Relaxed point defects in Co3Pd (P63/mmc)

Each is one defect in a periodic cell, named by the atoms that it adds and removes. Nearby atoms may have rearranged, and its site needn't be the most stable one. Unless it was free, the lattice is the bulk crystal's, which may come from another functional.

Cu in place of one Co atom (Co47CuPd16, net moment 94.4 μB), relaxed in r2SCAN:
64
Lattice="-2.5862 4.4794 8.2115 2.5862 -4.4794 8.2115 10.3448 0 0" pbc="T T T"
Co 1.213 -0.703 3.079
Co 3.96 -0.702 3.075
Co 6.39 -0.701 3.077
Co 9.126 -0.703 3.08
Co -0.003 1.402 3.081
Co 5.176 1.405 3.072
Pd 2.586 1.5 3.078
Pd 7.76 1.494 3.081
Pd 2.586 -1.494 5.128
Pd 7.758 -1.488 5.136
Co 5.172 -1.393 5.125
Co 10.345 -1.403 5.133
Co 1.219 0.701 5.13
Co 3.951 0.705 5.131
Co 6.389 0.708 5.136
Co 9.132 0.702 5.135
Co 2.583 -3.077 7.183
Co 7.762 -3.075 7.192
Pd 5.172 -2.979 7.187
Pd 10.346 -2.986 7.184
Co 1.216 -0.702 7.184
Co 3.95 -0.691 7.157
Co 6.391 -0.69 7.16
Co 9.132 -0.703 7.186
Co 0.001 1.403 7.185
Co 5.172 1.414 7.172
Pd 2.585 1.495 7.186
Pd 7.761 1.494 7.184
Co -1.374 3.777 7.186
Co 1.373 3.778 7.189
Co 3.804 3.778 7.187
Co 6.54 3.776 7.184
Co 3.781 -3.808 9.238
Co 6.563 -3.803 9.238
Co 8.98 -3.777 9.238
Co 11.712 -3.783 9.238
Pd 2.598 -1.494 9.238
Cu 5.172 -1.487 9.238
Pd 7.746 -1.489 9.238
Co 10.345 -1.402 9.238
Co 1.218 0.704 9.238
Co 3.949 0.714 9.238
Co 6.395 0.717 9.238
Co 9.13 0.705 9.238
Pd 0 2.98 9.238
Pd 5.172 2.985 9.238
Co 2.592 3.068 9.238
Co 7.752 3.066 9.238
Co 1.216 -0.702 11.292
Co 3.95 -0.691 11.319
Co 6.391 -0.69 11.316
Co 9.132 -0.703 11.29
Co 0.001 1.403 11.291
Co 5.172 1.414 11.304
Pd 2.585 1.495 11.29
Pd 7.761 1.494 11.292
Pd 2.586 -1.494 13.348
Pd 7.758 -1.488 13.34
Co 10.345 -1.403 13.343
Co 1.219 0.701 13.346
Co 3.951 0.705 13.345
Co 6.389 0.708 13.34
Co 9.132 0.702 13.341
Co 5.172 -1.393 13.351

Cu in place of one Pd atom (Co48CuPd15, net moment 95.5 μB), relaxed in r2SCAN:
64
Lattice="-2.5862 4.4794 8.2115 2.5862 -4.4794 8.2115 10.3448 0 0" pbc="T T T"
Co 1.211 -0.693 3.075
Co 3.958 -0.701 3.077
Co 6.387 -0.701 3.081
Co 9.133 -0.694 3.079
Co 0.001 1.442 3.059
Co 5.172 1.402 3.081
Pd 2.589 1.492 3.086
Pd 7.757 1.492 3.086
Pd 2.585 -1.494 5.121
Pd 7.759 -1.493 5.132
Co 5.169 -1.398 5.138
Co 10.347 -1.403 5.13
Co 1.211 0.699 5.132
Co 3.96 0.696 5.138
Co 6.389 0.702 5.139
Co 9.131 0.704 5.134
Co 7.758 -3.077 7.183
Co 2.587 -3.037 7.205
Pd 5.175 -2.987 7.178
Pd 10.343 -2.987 7.179
Co 1.25 -0.72 7.205
Co 3.921 -0.722 7.207
Co 6.38 -0.703 7.187
Co 9.138 -0.702 7.185
Co 0.006 1.395 7.189
Co 5.167 1.398 7.187
Pd 2.587 1.496 7.178
Pd 7.759 1.493 7.194
Co -1.375 3.787 7.189
Co 1.371 3.778 7.187
Co 3.8 3.778 7.183
Co 6.547 3.785 7.185
Co 6.543 -3.777 9.238
Co 8.975 -3.777 9.238
Co 3.797 -3.737 9.238
Co 11.72 -3.738 9.238
Cu 2.585 -1.494 9.238
Pd 7.759 -1.492 9.238
Co 5.136 -1.418 9.238
Co 10.381 -1.419 9.238
Co 1.248 0.677 9.238
Co 3.926 0.678 9.238
Co 6.374 0.694 9.238
Co 9.143 0.693 9.238
Pd -0.002 2.985 9.238
Pd 5.173 2.986 9.238
Co 2.587 3.076 9.238
Co 7.758 3.092 9.238
Co 1.25 -0.72 11.271
Co 3.921 -0.722 11.269
Co 6.38 -0.703 11.289
Co 9.138 -0.702 11.291
Co 0.006 1.395 11.287
Co 5.167 1.398 11.289
Pd 2.587 1.496 11.297
Pd 7.759 1.493 11.282
Pd 7.759 -1.493 13.344
Co 5.169 -1.398 13.338
Co 10.347 -1.403 13.345
Co 1.211 0.699 13.344
Co 3.96 0.696 13.338
Co 6.389 0.702 13.337
Co 9.131 0.704 13.342
Pd 2.585 -1.494 13.354

Hf in place of one Co atom (Co47HfPd16, net moment 91.9 μB), relaxed in r2SCAN:
64
Lattice="-2.5862 4.4794 8.2115 2.5862 -4.4794 8.2115 10.3448 0 0" pbc="T T T"
Co 1.199 -0.696 3.07
Co 3.969 -0.698 3.071
Co 6.38 -0.685 3.061
Co 9.139 -0.683 3.062
Co 0.004 1.428 3.084
Pd 2.583 1.448 3.132
Co 5.167 1.429 3.088
Pd 7.76 1.508 3.053
Pd 2.572 -1.497 5.086
Pd 7.771 -1.514 5.06
Co 5.177 -1.4 5.144
Co 1.181 0.695 5.14
Co 3.987 0.698 5.123
Co 6.406 0.705 5.094
Co 9.116 0.701 5.11
Co 10.339 -1.398 5.151
Pd 5.169 -3.032 7.133
Co 3.885 -0.691 7.101
Co 6.466 -0.69 7.088
Pd 2.579 1.508 7.144
Pd 7.766 1.514 7.147
Co 2.59 -3.052 7.18
Co 7.753 -3.051 7.177
Pd 10.346 -2.971 7.212
Co 1.226 -0.7 7.171
Co 9.112 -0.7 7.159
Co 5.176 1.328 7.236
Co -0.004 1.387 7.199
Co -1.388 3.784 7.194
Co 1.383 3.782 7.194
Co 3.794 3.795 7.203
Co 6.553 3.796 7.202
Co 3.759 -3.843 9.238
Co 6.588 -3.849 9.238
Co 8.975 -3.787 9.238
Co 11.716 -3.784 9.238
Pd 2.538 -1.491 9.238
Hf 5.178 -1.457 9.238
Pd 7.811 -1.492 9.238
Co 10.345 -1.357 9.238
Co 1.238 0.72 9.238
Co 9.106 0.717 9.238
Co 3.873 0.789 9.238
Co 6.478 0.788 9.238
Pd -0.001 2.979 9.238
Co 2.589 3.032 9.238
Pd 5.174 2.997 9.238
Co 7.756 3.039 9.238
Co 5.176 1.328 11.24
Co 1.226 -0.7 11.305
Co 9.112 -0.7 11.317
Co -0.004 1.387 11.277
Pd 2.579 1.508 11.332
Pd 7.766 1.514 11.329
Co 3.885 -0.691 11.375
Co 6.466 -0.69 11.388
Co 5.177 -1.4 13.332
Co 10.339 -1.398 13.325
Co 1.181 0.695 13.336
Pd 2.572 -1.497 13.39
Pd 7.771 -1.514 13.416
Co 3.987 0.698 13.353
Co 6.406 0.705 13.382
Co 9.116 0.701 13.366

Hf in place of one Pd atom (Co48HfPd15, net moment 92.8 μB), relaxed in r2SCAN:
64
Lattice="-2.5862 4.4794 8.2115 2.5862 -4.4794 8.2115 10.3448 0 0" pbc="T T T"
Co 1.204 -0.699 3.076
Co 3.964 -0.698 3.073
Co 6.395 -0.703 3.076
Co 9.125 -0.705 3.078
Co 5.175 1.41 3.076
Pd 2.565 1.51 3.051
Pd 7.777 1.504 3.052
Co -0.005 1.39 3.153
Pd 2.584 -1.494 5.103
Pd 7.757 -1.494 5.132
Co 5.178 -1.425 5.107
Co 10.335 -1.408 5.136
Co 1.241 0.716 5.132
Co 3.942 0.718 5.107
Co 6.384 0.7 5.104
Co 9.121 0.696 5.129
Co 2.581 -3.09 7.112
Co 1.201 -0.699 7.112
Co 3.977 -0.69 7.096
Co 7.761 -3.069 7.189
Pd 5.151 -2.97 7.213
Pd 10.363 -2.976 7.212
Co 6.392 -0.699 7.179
Co 9.124 -0.704 7.186
Co -0.004 1.392 7.188
Co 5.177 1.406 7.179
Pd 2.59 1.467 7.213
Pd 7.756 1.492 7.153
Co -1.383 3.78 7.188
Co 1.377 3.782 7.192
Co 3.808 3.776 7.189
Co 6.538 3.774 7.186
Co 3.81 -3.827 9.238
Co 6.543 -3.779 9.238
Co 8.967 -3.782 9.238
Co 11.714 -3.825 9.238
Hf 2.597 -1.487 9.238
Pd 7.759 -1.497 9.238
Co 5.222 -1.379 9.238
Co 10.303 -1.382 9.238
Co 1.177 0.734 9.238
Co 4.003 0.732 9.238
Co 6.424 0.722 9.238
Co 9.094 0.722 9.238
Pd 0.001 2.987 9.238
Pd 5.17 2.988 9.238
Co 7.758 3.035 9.238
Co 2.585 3.076 9.238
Co 6.392 -0.699 11.297
Co 9.124 -0.704 11.29
Co -0.004 1.392 11.288
Co 5.177 1.406 11.297
Pd 2.59 1.467 11.263
Pd 7.756 1.492 11.322
Co 1.201 -0.699 11.364
Co 3.977 -0.69 11.38
Pd 7.757 -1.494 13.344
Co 10.335 -1.408 13.34
Co 1.241 0.716 13.344
Co 9.121 0.696 13.347
Pd 2.584 -1.494 13.373
Co 5.178 -1.425 13.369
Co 3.942 0.718 13.369
Co 6.384 0.7 13.372

Y in place of one Co atom (Co47Pd16Y, net moment 92.3 μB), relaxed in r2SCAN:
64
Lattice="-2.5862 4.4794 8.2115 2.5862 -4.4794 8.2115 10.3448 0 0" pbc="T T T"
Pd 7.759 1.518 3.047
Co 1.187 -0.691 3.066
Co 3.977 -0.698 3.068
Co 6.38 -0.678 3.053
Co 9.14 -0.672 3.052
Co 0.004 1.443 3.086
Co 5.165 1.439 3.087
Pd 2.582 1.423 3.162
Pd 7.78 -1.532 5.024
Pd 2.562 -1.499 5.063
Co 1.165 0.692 5.142
Co 4 0.692 5.121
Co 6.416 0.699 5.083
Co 9.109 0.699 5.102
Co 5.179 -1.399 5.151
Co 10.336 -1.394 5.158
Co 6.509 -0.689 7.039
Pd 5.168 -3.056 7.102
Co 3.848 -0.691 7.06
Co 9.103 -0.696 7.146
Pd 2.577 1.516 7.123
Pd 7.768 1.526 7.128
Co 2.591 -3.037 7.178
Co 7.751 -3.041 7.178
Pd 10.345 -2.962 7.218
Co 1.23 -0.697 7.163
Co -0.005 1.383 7.205
Co -1.399 3.788 7.198
Co 1.391 3.781 7.197
Co 3.794 3.801 7.212
Co 6.553 3.808 7.212
Co 5.178 1.285 7.263
Co 3.724 -3.875 9.238
Co 6.624 -3.884 9.238
Co 8.988 -3.787 9.238
Co 11.704 -3.783 9.238
Pd 2.509 -1.487 9.238
Y 5.183 -1.469 9.238
Pd 7.844 -1.489 9.238
Co 10.345 -1.33 9.238
Co 1.248 0.734 9.238
Co 9.096 0.73 9.238
Co 3.815 0.834 9.238
Co 6.539 0.836 9.238
Pd -0.003 2.983 9.238
Co 2.592 3.014 9.238
Pd 5.174 2.994 9.238
Co 7.754 3.026 9.238
Co 5.178 1.285 11.213
Co 1.23 -0.697 11.313
Co 9.103 -0.696 11.33
Co -0.005 1.383 11.271
Pd 7.768 1.526 11.348
Co 3.848 -0.691 11.416
Co 6.509 -0.689 11.437
Pd 2.577 1.516 11.353
Co 5.179 -1.399 13.325
Co 10.336 -1.394 13.318
Co 1.165 0.692 13.334
Pd 2.562 -1.499 13.413
Co 4 0.692 13.355
Co 6.416 0.699 13.393
Co 9.109 0.699 13.374
Pd 7.78 -1.532 13.452

Y in place of one Pd atom (Co48Pd15Y, net moment 93.4 μB), relaxed in r2SCAN:
64
Lattice="-2.5862 4.4794 8.2115 2.5862 -4.4794 8.2115 10.3448 0 0" pbc="T T T"
Pd 2.552 1.518 3.032
Pd 7.786 1.509 3.04
Co 1.214 -0.713 3.084
Co 3.96 -0.7 3.077
Co 6.395 -0.704 3.075
Co 9.116 -0.718 3.08
Co 5.174 1.41 3.075
Co -0.008 1.332 3.188
Pd 2.584 -1.494 5.121
Pd 7.756 -1.495 5.132
Co 5.183 -1.437 5.092
Co 10.329 -1.41 5.133
Co 1.252 0.723 5.132
Co 3.934 0.728 5.092
Co 6.383 0.699 5.094
Co 9.115 0.691 5.132
Co 4.031 -0.659 7.049
Co 2.578 -3.147 7.077
Co 1.149 -0.673 7.077
Pd 7.756 1.491 7.143
Co 7.76 -3.069 7.19
Pd 5.138 -2.961 7.232
Pd 10.372 -2.97 7.224
Co 6.408 -0.699 7.174
Co 9.109 -0.705 7.184
Co -0.01 1.408 7.18
Co 5.185 1.419 7.174
Pd 2.591 1.451 7.232
Co -1.372 3.767 7.18
Co 1.374 3.779 7.187
Co 3.808 3.775 7.19
Co 6.53 3.761 7.184
Co 3.813 -3.885 9.238
Co 11.711 -3.877 9.238
Co 6.541 -3.779 9.238
Co 8.967 -3.782 9.238
Y 2.606 -1.482 9.238
Pd 7.761 -1.499 9.238
Co 5.276 -1.351 9.238
Co 10.256 -1.358 9.238
Co 6.446 0.735 9.238
Co 9.075 0.732 9.238
Co 1.128 0.765 9.238
Co 4.054 0.766 9.238
Pd 0.003 2.988 9.238
Pd 5.168 2.991 9.238
Co 7.758 3.014 9.238
Co 2.584 3.075 9.238
Pd 2.591 1.451 11.244
Co 6.408 -0.699 11.302
Co 9.109 -0.705 11.291
Co -0.01 1.408 11.296
Co 5.185 1.419 11.302
Pd 7.756 1.491 11.333
Co 1.149 -0.673 11.399
Co 4.031 -0.659 11.427
Pd 7.756 -1.495 13.344
Co 10.329 -1.41 13.343
Co 1.252 0.723 13.344
Co 9.115 0.691 13.344
Pd 2.584 -1.494 13.355
Co 5.183 -1.437 13.384
Co 3.934 0.728 13.384
Co 6.383 0.699 13.382

Ta in place of one Co atom (Co47Pd16Ta, net moment 91.8 μB), relaxed in r2SCAN:
64
Lattice="-2.5862 4.4794 8.2115 2.5862 -4.4794 8.2115 10.3448 0 0" pbc="T T T"
Co 1.205 -0.698 3.074
Co 3.964 -0.699 3.073
Co 6.383 -0.69 3.067
Co 9.136 -0.69 3.068
Co 0.002 1.418 3.084
Co 5.17 1.421 3.09
Pd 2.584 1.461 3.118
Pd 7.76 1.504 3.058
Pd 2.577 -1.494 5.101
Pd 7.766 -1.505 5.082
Co 5.175 -1.399 5.139
Co 10.341 -1.4 5.145
Co 1.191 0.698 5.14
Co 3.979 0.701 5.125
Co 6.4 0.707 5.102
Co 9.118 0.703 5.117
Pd 5.171 -3.018 7.147
Co 3.905 -0.695 7.132
Co 6.444 -0.695 7.123
Co 2.588 -3.062 7.18
Co 7.756 -3.059 7.174
Pd 10.346 -2.976 7.207
Co 1.222 -0.7 7.175
Co 9.118 -0.7 7.167
Co -0.003 1.392 7.194
Co 5.175 1.352 7.218
Pd 2.582 1.504 7.159
Pd 7.763 1.507 7.161
Co -1.381 3.781 7.191
Co 1.378 3.781 7.191
Co 3.797 3.789 7.197
Co 6.55 3.79 7.196
Co 3.78 -3.818 9.238
Co 6.567 -3.822 9.238
Co 8.971 -3.788 9.238
Co 11.719 -3.785 9.238
Pd 2.549 -1.493 9.238
Pd 7.797 -1.496 9.238
Ta 5.176 -1.439 9.238
Co 10.345 -1.371 9.238
Co 1.229 0.714 9.238
Co 9.114 0.71 9.238
Co 3.904 0.756 9.238
Co 6.446 0.755 9.238
Pd -0.001 2.982 9.238
Co 2.587 3.046 9.238
Pd 5.173 2.992 9.238
Co 7.758 3.052 9.238
Co 1.222 -0.7 11.301
Co 3.905 -0.695 11.344
Co 9.118 -0.7 11.309
Co -0.003 1.392 11.282
Co 5.175 1.352 11.258
Pd 2.582 1.504 11.317
Pd 7.763 1.507 11.315
Co 6.444 -0.695 11.353
Co 5.175 -1.399 13.337
Co 10.341 -1.4 13.331
Co 1.191 0.698 13.336
Pd 2.577 -1.494 13.375
Pd 7.766 -1.505 13.394
Co 3.979 0.701 13.351
Co 6.4 0.707 13.374
Co 9.118 0.703 13.359

Ta in place of one Pd atom (Co48Pd15Ta, net moment 92.3 μB), relaxed in r2SCAN:
64
Lattice="-2.5862 4.4794 8.2115 2.5862 -4.4794 8.2115 10.3448 0 0" pbc="T T T"
Co 1.21 -0.702 3.079
Co 3.957 -0.701 3.08
Co 6.391 -0.703 3.079
Co 9.13 -0.704 3.077
Co -0.002 1.405 3.097
Co 5.173 1.407 3.079
Pd 2.574 1.503 3.065
Pd 7.77 1.5 3.067
Pd 2.585 -1.494 5.129
Pd 7.758 -1.493 5.132
Co 5.175 -1.415 5.118
Co 10.341 -1.404 5.132
Co 1.229 0.71 5.132
Co 3.948 0.71 5.118
Co 6.383 0.699 5.118
Co 9.127 0.699 5.132
Co 2.584 -3.074 7.167
Co 7.759 -3.073 7.186
Pd 5.16 -2.976 7.199
Pd 10.356 -2.98 7.197
Co 1.216 -0.704 7.167
Co 3.957 -0.701 7.162
Co 6.389 -0.699 7.185
Co 9.128 -0.7 7.187
Co -0.003 1.399 7.185
Co 5.175 1.403 7.185
Pd 2.589 1.477 7.199
Pd 7.756 1.492 7.166
Co -1.376 3.778 7.185
Co 1.371 3.778 7.184
Co 3.804 3.776 7.186
Co 6.544 3.775 7.187
Co 3.812 -3.799 9.238
Co 6.545 -3.78 9.238
Co 8.97 -3.78 9.238
Co 11.709 -3.796 9.238
Ta 2.592 -1.49 9.238
Pd 7.76 -1.497 9.238
Co 5.197 -1.398 9.238
Co 10.325 -1.4 9.238
Co 1.202 0.721 9.238
Co 3.974 0.72 9.238
Co 6.405 0.712 9.238
Co 9.113 0.712 9.238
Pd 0.002 2.988 9.238
Pd 5.17 2.989 9.238
Co 2.585 3.079 9.238
Co 7.759 3.057 9.238
Co 1.216 -0.704 11.308
Co 3.957 -0.701 11.314
Co 6.389 -0.699 11.29
Co 9.128 -0.7 11.289
Co -0.003 1.399 11.291
Co 5.175 1.403 11.29
Pd 2.589 1.477 11.277
Pd 7.756 1.492 11.31
Pd 2.585 -1.494 13.347
Pd 7.758 -1.493 13.344
Co 10.341 -1.404 13.344
Co 1.229 0.71 13.344
Co 9.127 0.699 13.344
Co 5.175 -1.415 13.358
Co 3.948 0.71 13.358
Co 6.383 0.699 13.358

Sr in place of one Co atom (Co47Pd16Sr, net moment 92.9 μB), relaxed in r2SCAN:
64
Lattice="-2.5862 4.4794 8.2115 2.5862 -4.4794 8.2115 10.3448 0 0" pbc="T T T"
Co 6.383 -0.676 3.049
Co 9.137 -0.668 3.049
Pd 7.759 1.522 3.049
Co 1.181 -0.69 3.066
Co 3.982 -0.699 3.067
Co 0.002 1.448 3.09
Co 5.166 1.443 3.088
Pd 2.581 1.412 3.191
Pd 7.784 -1.537 5.016
Pd 2.56 -1.5 5.056
Co 1.155 0.688 5.146
Co 4.008 0.687 5.126
Co 6.423 0.697 5.084
Co 9.106 0.698 5.102
Co 5.182 -1.393 5.152
Co 10.335 -1.394 5.16
Co 3.835 -0.684 7.04
Co 6.524 -0.68 7.016
Pd 5.167 -3.067 7.074
Co 9.101 -0.693 7.14
Pd 2.575 1.52 7.114
Pd 7.77 1.532 7.121
Co 2.588 -3.031 7.174
Co 7.752 -3.037 7.176
Pd 10.345 -2.958 7.216
Co 1.231 -0.694 7.159
Co -0.006 1.385 7.208
Co -1.405 3.789 7.198
Co 1.396 3.78 7.198
Co 3.797 3.803 7.216
Co 6.55 3.811 7.215
Co 5.179 1.283 7.27
Co 3.689 -3.902 9.238
Co 6.658 -3.912 9.238
Co 9.004 -3.787 9.238
Co 11.688 -3.784 9.238
Pd 2.488 -1.488 9.238
Sr 5.184 -1.502 9.238
Pd 7.863 -1.488 9.238
Co 10.344 -1.322 9.238
Co 1.25 0.741 9.238
Co 9.093 0.736 9.238
Co 3.788 0.853 9.238
Co 6.567 0.856 9.238
Pd -0.004 2.988 9.238
Co 2.595 2.998 9.238
Pd 5.174 2.99 9.238
Co 7.749 3.012 9.238
Co 5.179 1.283 11.206
Co 1.231 -0.694 11.317
Co 9.101 -0.693 11.336
Co -0.006 1.385 11.268
Co 3.835 -0.684 11.436
Pd 2.575 1.52 11.362
Pd 7.77 1.532 11.355
Co 6.524 -0.68 11.46
Co 5.182 -1.393 13.324
Co 10.335 -1.394 13.315
Co 1.155 0.688 13.33
Co 4.008 0.687 13.35
Pd 2.56 -1.5 13.42
Co 6.423 0.697 13.392
Co 9.106 0.698 13.374
Pd 7.784 -1.537 13.46

Sr in place of one Pd atom (Co48Pd15Sr, net moment 94.5 μB), relaxed in r2SCAN:
64
Lattice="-2.5862 4.4794 8.2115 2.5862 -4.4794 8.2115 10.3448 0 0" pbc="T T T"
Co 1.235 0.557 1.026
Co 9.117 0.56 1.026
Pd 2.55 1.521 3.026
Pd 7.794 1.514 3.032
Co 1.237 -0.734 3.099
Co 3.949 -0.706 3.09
Co 6.394 -0.703 3.077
Co 9.106 -0.734 3.085
Co 5.174 1.409 3.077
Co -0.003 1.273 3.183
Pd 7.753 -1.496 5.132
Co 5.184 -1.437 5.091
Co 10.328 -1.414 5.135
Co 1.252 0.723 5.132
Co 3.934 0.729 5.091
Co 6.389 0.702 5.089
Co 9.111 0.692 5.129
Pd 2.585 -1.494 5.169
Co 2.583 -3.207 7.082
Co 1.101 -0.639 7.082
Co 4.078 -0.632 7.057
Pd 7.755 1.491 7.142
Co 7.76 -3.07 7.188
Pd 5.136 -2.959 7.238
Pd 10.38 -2.966 7.232
Co 6.424 -0.7 7.171
Co 9.09 -0.705 7.18
Co -0.018 1.438 7.166
Pd 2.592 1.448 7.238
Co 5.192 1.434 7.171
Co -1.35 3.745 7.166
Co 6.52 3.745 7.18
Co 1.363 3.773 7.175
Co 3.807 3.776 7.188
Co 6.543 -3.783 9.238
Co 8.97 -3.78 9.238
Sr 2.598 -1.486 9.238
Pd 7.758 -1.5 9.238
Co 5.307 -1.339 9.238
Co 10.216 -1.344 9.238
Co 6.455 0.74 9.238
Co 9.068 0.739 9.238
Co 1.1 0.791 9.238
Co 4.08 0.787 9.238
Pd 0.004 2.988 9.238
Pd 5.166 2.989 9.238
Co 7.76 3.004 9.238
Co 2.582 3.078 9.238
Pd 2.592 1.448 11.238
Co 6.424 -0.7 11.305
Co 9.09 -0.705 11.296
Co -0.018 1.438 11.31
Co 5.192 1.434 11.305
Pd 7.755 1.491 11.334
Co 1.101 -0.639 11.394
Co 4.078 -0.632 11.419
Pd 2.585 -1.494 13.307
Pd 7.753 -1.496 13.344
Co 10.328 -1.414 13.341
Co 1.252 0.723 13.344
Co 9.111 0.692 13.346
Co 5.184 -1.437 13.385
Co 3.934 0.729 13.385
Co 6.389 0.702 13.387

Fe in place of one Co atom (Co47FePd16, net moment 96.7 μB), relaxed in r2SCAN:
64
Lattice="-2.5862 4.4794 8.2115 2.5862 -4.4794 8.2115 10.3448 0 0" pbc="T T T"
Co 1.213 -0.699 3.077
Co 3.957 -0.699 3.078
Co 6.383 -0.696 3.076
Co 9.133 -0.698 3.076
Co 0.002 1.407 3.078
Co 5.17 1.407 3.082
Pd 2.585 1.486 3.084
Pd 7.759 1.495 3.075
Pd 2.584 -1.495 5.125
Pd 7.761 -1.496 5.119
Co 5.174 -1.405 5.142
Co 10.344 -1.401 5.136
Co 1.21 0.699 5.132
Co 3.962 0.701 5.128
Co 6.39 0.703 5.124
Co 9.13 0.7 5.128
Co 2.588 -3.073 7.186
Co 7.756 -3.072 7.183
Pd 5.172 -2.994 7.181
Pd 10.346 -2.984 7.189
Co 1.217 -0.701 7.184
Co 3.95 -0.695 7.169
Co 6.394 -0.695 7.167
Co 9.125 -0.702 7.182
Co -0.001 1.397 7.188
Co 5.173 1.39 7.197
Pd 2.583 1.497 7.175
Pd 7.762 1.497 7.177
Co -1.373 3.78 7.187
Co 1.371 3.781 7.187
Co 3.797 3.783 7.188
Co 6.547 3.781 7.188
Co 3.792 -3.792 9.238
Co 6.554 -3.795 9.238
Co 8.973 -3.779 9.238
Co 11.718 -3.777 9.238
Pd 2.578 -1.494 9.238
Pd 7.767 -1.496 9.238
Fe 5.173 -1.407 9.238
Co 10.345 -1.398 9.238
Co 1.221 0.703 9.238
Co 3.949 0.716 9.238
Co 6.397 0.715 9.238
Co 9.126 0.701 9.238
Pd 0 2.983 9.238
Pd 5.173 2.994 9.238
Co 2.587 3.065 9.238
Co 7.758 3.068 9.238
Co 1.217 -0.701 11.292
Co 3.95 -0.695 11.307
Co 6.394 -0.695 11.309
Co 9.125 -0.702 11.294
Co -0.001 1.397 11.288
Co 5.173 1.39 11.279
Pd 2.583 1.497 11.301
Pd 7.762 1.497 11.299
Co 5.174 -1.405 13.334
Co 10.344 -1.401 13.34
Co 1.21 0.699 13.344
Co 3.962 0.701 13.348
Co 9.13 0.7 13.348
Pd 2.584 -1.495 13.351
Pd 7.761 -1.496 13.357
Co 6.39 0.703 13.352

Fe in place of one Pd atom (Co48FePd15, net moment 98.3 μB), relaxed in r2SCAN:
64
Lattice="-2.5862 4.4794 8.2115 2.5862 -4.4794 8.2115 10.3448 0 0" pbc="T T T"
Co 1.195 -0.682 3.063
Co 3.966 -0.696 3.069
Co 6.391 -0.702 3.08
Co 9.135 -0.69 3.074
Co 5.174 1.407 3.08
Co -0.001 1.462 3.097
Pd 2.585 1.495 3.078
Pd 7.761 1.495 3.075
Pd 2.584 -1.494 5.089
Pd 7.759 -1.493 5.132
Co 5.172 -1.405 5.13
Co 10.345 -1.402 5.134
Co 1.219 0.704 5.132
Co 3.956 0.702 5.13
Co 6.387 0.701 5.128
Co 9.13 0.701 5.131
Co 7.76 -3.073 7.185
Co 2.585 -3.018 7.168
Pd 5.171 -2.984 7.187
Pd 10.348 -2.985 7.189
Co 1.265 -0.732 7.168
Co 3.907 -0.73 7.168
Co 6.374 -0.7 7.19
Co 9.142 -0.703 7.19
Co 0.006 1.376 7.201
Co 5.167 1.39 7.19
Pd 2.587 1.491 7.187
Pd 7.759 1.493 7.178
Co -1.391 3.797 7.201
Co 1.38 3.783 7.196
Co 3.805 3.778 7.185
Co 6.548 3.789 7.19
Co 6.546 -3.777 9.238
Co 8.97 -3.78 9.238
Co 3.792 -3.727 9.238
Co 11.729 -3.732 9.238
Fe 2.582 -1.495 9.238
Pd 7.758 -1.493 9.238
Co 5.125 -1.416 9.238
Co 10.391 -1.415 9.238
Co 1.254 0.668 9.238
Co 3.922 0.667 9.238
Co 6.384 0.7 9.238
Co 9.131 0.699 9.238
Pd 0 2.986 9.238
Pd 5.172 2.986 9.238
Co 2.588 3.078 9.238
Co 7.757 3.078 9.238
Co 1.265 -0.732 11.308
Co 3.907 -0.73 11.308
Co 6.374 -0.7 11.286
Co 9.142 -0.703 11.286
Co 0.006 1.376 11.275
Co 5.167 1.39 11.286
Pd 2.587 1.491 11.289
Pd 7.759 1.493 11.297
Pd 7.759 -1.493 13.344
Co 5.172 -1.405 13.346
Co 10.345 -1.402 13.342
Co 1.219 0.704 13.344
Co 3.956 0.702 13.346
Co 6.387 0.701 13.348
Co 9.13 0.701 13.345
Pd 2.584 -1.494 13.387
